Relaxed structures: Fm-3m Ba2MgWO6(100) on I4/mmm Ba2ZrO4(001)

1 cell of Ba2MgWO6(100) on 2 of Ba2ZrO4(001), with [01-1] along [1-10]; the film is strained by +3.6% and +3.6% in the plane and −2.2% along its normal. The learned potential PET-MAD placed the film on the substrate, for up to three pairs of terminations. DFT then relaxed up to 6 Å on each side of the interface, with the rest of the substrate held and the rest of the film rigid, and the same atoms of each slab alone.

The interface (22 Ba, 5 Mg, 54 O, 5 W and 6 Zr atoms), relaxed in r2SCAN+rVV10:
92
Lattice="4.1816 4.1816 0 -4.1816 4.1816 0 0 0 51.2" pbc="T T F"
O -0.012 4.186 6.891
O 4.17 4.186 6.891
Ba -2.087 2.093 7.009
Ba -2.087 6.275 7.009
Zr -0.003 0.002 8.955
O -0.007 2.093 8.961
O -2.095 4.179 8.959
Zr -0.003 4.184 8.955
O 2.086 4.179 8.959
O -0.007 6.275 8.961
Ba 2.088 2.091 10.964
Ba 2.088 6.273 10.964
O -0.005 0.008 11.105
O -0.005 4.19 11.105
O -2.091 2.091 13.568
O 2.091 2.091 13.568
Ba 0 0 13.704
Ba 0 4.182 13.704
Zr -2.091 2.091 15.687
O 0 2.091 15.687
Zr 2.091 2.091 15.687
O -2.091 4.182 15.687
O 2.091 4.182 15.687
O 0 6.272 15.687
Ba 0 0 17.669
Ba 0 4.182 17.669
O -2.091 2.091 17.805
O 2.091 2.091 17.805
O -0.002 0.008 20.281
O 0.008 4.176 20.277
Ba -2.086 2.087 20.431
Ba 2.09 2.09 20.431
Zr 0.003 4.181 22.328
O 0.013 2.103 22.404
Zr -4.179 4.181 22.419
O -2.075 4.171 22.396
O 2.082 4.189 22.403
O -0.005 6.26 22.395
Ba -2.088 2.091 24.497
O -4.175 4.18 24.463
O 0.001 4.185 24.541
Ba -2.09 6.271 24.496
Mg -4.181 4.181 26.442
O 0.002 2.244 26.48
O -1.935 4.184 26.482
W 0.003 4.183 26.499
O 1.941 4.181 26.479
O 0.005 6.121 26.482
Ba -2.088 2.092 28.442
O 0.005 4.183 28.402
Ba -2.088 6.274 28.442
O -4.179 4.182 28.491
O 0.001 1.95 30.41
W -4.179 4.183 30.408
O -2.229 4.184 30.41
Mg 0 4.183 30.419
O 2.236 4.18 30.411
O 0.005 6.415 30.411
O -4.178 4.185 32.325
Ba -2.089 2.091 32.381
O 0.003 4.184 32.437
Ba -2.089 6.272 32.382
Mg 0.002 0.001 34.355
O 0.045 2.233 34.356
O -1.948 4.14 34.356
W 0.003 4.182 34.355
O 1.955 4.225 34.355
O -0.041 6.135 34.357
Ba -2.089 2.091 36.33
O 0.004 4.184 36.274
Ba -2.089 6.273 36.33
O 0.003 0.003 36.385
O -0.041 1.953 38.305
O 2.233 4.14 38.304
W -4.179 4.182 38.303
O -2.227 4.225 38.303
Mg 0.002 4.183 38.304
O 0.045 6.415 38.304
O -4.179 4.183 40.218
Ba -2.088 2.094 40.262
Ba 2.093 2.092 40.262
O 0.005 4.185 40.321
O 0.011 2.237 42.241
O -1.942 4.172 42.243
O 1.95 4.19 42.246
O -0.007 6.128 42.249
W 0.003 4.184 42.251
Mg 4.179 4.183 42.323
Ba -2.083 2.094 44.117
Ba -2.093 6.267 44.116
O 0.001 4.179 44.158
O 0.008 0.013 44.313

The strained slab of Fm-3m Ba2MgWO6(100) alone (10 Ba, 5 Mg, 30 O and 5 W atoms), relaxed in r2SCAN+rVV10:
50
Lattice="4.1816 4.1816 0 -4.1816 4.1816 0 0 0 32" pbc="T T F"
Mg 0.006 0.015 7.098
O 0.004 2.285 7.087
O -1.892 4.183 7.087
O 1.899 4.183 7.086
O 0.003 6.077 7.085
W 0.004 4.184 7.269
Ba -2.09 2.095 8.968
Ba -2.084 6.277 8.968
O 0.003 0.002 9.086
O 0.004 4.184 9.08
W 0.002 0.003 11.017
O -0.001 1.951 11.017
O -2.231 4.188 11.017
O 2.238 4.181 11.017
O 0.006 6.42 11.017
Mg 0 4.182 11.073
O 0.003 0.005 12.935
Ba -2.089 2.093 12.991
Ba 2.093 2.092 12.991
O 0.002 4.186 13.046
Mg 0.001 0.003 14.965
O 0.044 2.235 14.966
O -1.949 4.141 14.965
W 0.003 4.184 14.964
O 1.954 4.227 14.964
O -0.041 6.136 14.966
Ba -2.089 2.092 16.94
Ba 2.092 2.093 16.939
O 0.003 4.186 16.884
O 0.002 0.005 16.995
W 0.003 0.002 18.913
O -0.041 1.954 18.915
O 2.233 4.141 18.914
O -2.227 4.227 18.913
Mg 0.001 4.184 18.913
O 0.044 6.416 18.914
O 0.002 0.003 20.827
Ba -2.089 2.095 20.872
Ba 2.093 2.094 20.872
O 0.005 4.186 20.931
Mg -0.003 0.003 22.933
O 0.01 2.239 22.851
O -1.942 4.173 22.853
W 0.003 4.186 22.861
O 1.95 4.192 22.856
O -0.008 6.13 22.858
Ba -2.084 2.095 24.726
Ba -2.094 6.269 24.726
O 0 4.18 24.767
O 0.007 0.015 24.923

The interface (22 Ba, 5 Mg, 54 O, 5 W and 6 Zr atoms), relaxed in r2SCAN+rVV10:
92
Lattice="4.1816 4.1816 0 -4.1816 4.1816 0 0 0 51.2" pbc="T T F"
O -0.012 4.186 6.66
O 4.17 4.186 6.66
Ba -2.087 2.093 6.778
Ba -2.087 6.275 6.778
Zr -0.003 0.002 8.724
O -0.007 2.093 8.73
O -2.095 4.179 8.728
Zr -0.003 4.184 8.724
O 2.086 4.179 8.728
O -0.007 6.275 8.73
Ba 2.088 2.091 10.733
Ba 2.088 6.273 10.733
O -0.005 0.008 10.875
O -0.005 4.19 10.875
O -2.091 2.091 13.338
O 2.091 2.091 13.338
Ba 0 0 13.474
Ba 0 4.182 13.474
Zr -2.091 2.091 15.456
O 0 2.091 15.456
Zr 2.091 2.091 15.456
O -2.091 4.182 15.456
O 2.091 4.182 15.456
O 0 6.272 15.456
Ba 0 0 17.439
Ba 0 4.182 17.439
O -2.091 2.091 17.575
O 2.091 2.091 17.575
O -0.002 0.011 20.051
O 0.007 4.172 20.051
Ba -2.084 2.087 20.192
Ba 2.091 2.091 20.182
O 0.016 2.09 22.177
Zr -4.178 4.18 22.167
O -2.087 4.189 22.163
Zr 0.004 4.181 22.167
O 2.094 4.168 22.17
O -0.01 6.271 22.157
Ba -2.08 6.271 24.117
Ba -2.089 2.089 24.179
O -0.001 4.196 24.283
O 0.004 8.352 24.283
O -2.068 2.099 26.699
O -2.084 6.272 26.833
Ba -4.171 4.184 26.899
Ba 0.001 4.175 26.899
Mg -2.084 2.089 28.704
O 0.162 2.089 28.789
O 2.099 4.032 28.783
O -2.079 4.335 28.787
W -2.081 6.274 28.784
O -0.14 6.275 28.781
O -2.077 6.275 30.698
O -2.081 2.092 30.792
Ba -4.17 4.183 30.755
Ba 0.009 4.183 30.755
W -2.08 2.091 32.709
O -0.128 2.134 32.709
O -2.123 4.043 32.711
O 2.144 4.323 32.71
O 0.151 6.23 32.71
Mg -2.081 6.273 32.71
O -2.079 2.093 34.628
Ba -4.172 4.181 34.684
Ba 0.01 4.181 34.684
O -2.08 6.275 34.739
O 0.151 2.048 36.659
Mg -2.081 2.091 36.658
O 2.058 4.043 36.659
O -2.038 4.323 36.659
W -2.08 6.273 36.658
O -0.128 6.315 36.658
Ba -4.171 4.181 38.633
Ba 0.01 4.181 38.633
O -2.079 6.275 38.577
O -2.08 2.093 38.688
W -2.08 2.091 40.608
O -0.132 2.097 40.606
O -2.088 4.037 40.608
O 2.109 4.326 40.605
Mg -2.084 6.274 40.554
O 0.156 6.264 40.607
O -2.08 2.09 42.538
O -2.078 6.274 42.547
Ba -4.167 4.18 42.663
Ba 0.016 4.183 42.666
W -2.079 6.273 44.363
Mg -2.063 2.09 44.531
O 0.204 2.092 44.542
O 2.102 3.987 44.545
O -2.08 4.377 44.541
O -0.188 6.274 44.545

The strained slab of Fm-3m Ba2MgWO6(100) alone (10 Ba, 5 Mg, 30 O and 5 W atoms), relaxed in r2SCAN+rVV10:
50
Lattice="4.1816 4.1816 0 -4.1816 4.1816 0 0 0 32" pbc="T T F"
O 2.105 5.987 7.092
O 2.101 2.156 7.224
Ba -0.105 0.132 7.263
Ba 0.13 4.311 7.264
O 0.155 2.101 9.141
Mg -2.078 2.154 9.068
O -2.074 4.324 9.084
W -2.078 6.277 9.132
O -0.13 6.289 9.139
O 2.1 4.026 9.211
Ba -4.167 4.188 11.131
Ba 0.012 4.187 11.131
O -2.078 6.224 11.061
O -2.079 2.108 11.161
W -2.078 2.092 13.076
O -0.127 2.134 13.076
O -2.122 4.044 13.078
O 2.145 4.324 13.078
O 0.152 6.231 13.078
Mg -2.08 6.274 13.077
O -2.077 2.094 14.996
Ba -4.17 4.182 15.051
Ba 0.012 4.181 15.052
O -2.078 6.276 15.107
O 0.152 2.049 17.026
Mg -2.08 2.092 17.026
O 2.059 4.044 17.027
O -2.037 4.324 17.026
W -2.078 6.273 17.025
O -0.127 6.316 17.025
O -2.077 6.276 18.944
Ba -4.17 4.181 19
Ba 0.011 4.182 19
O -2.078 2.094 19.055
Mg -2.083 6.275 20.921
W -2.079 2.092 20.975
O -0.13 2.098 20.974
O -2.087 4.038 20.975
O 2.11 4.327 20.972
O 0.158 6.265 20.975
O -2.079 2.09 22.906
O -2.077 6.274 22.914
Ba -4.166 4.18 23.031
Ba 0.017 4.184 23.033
W -2.077 6.273 24.731
Mg -2.061 2.091 24.898
O 0.205 2.092 24.909
O 2.103 3.988 24.913
O -2.078 4.377 24.908
O -0.186 6.275 24.913
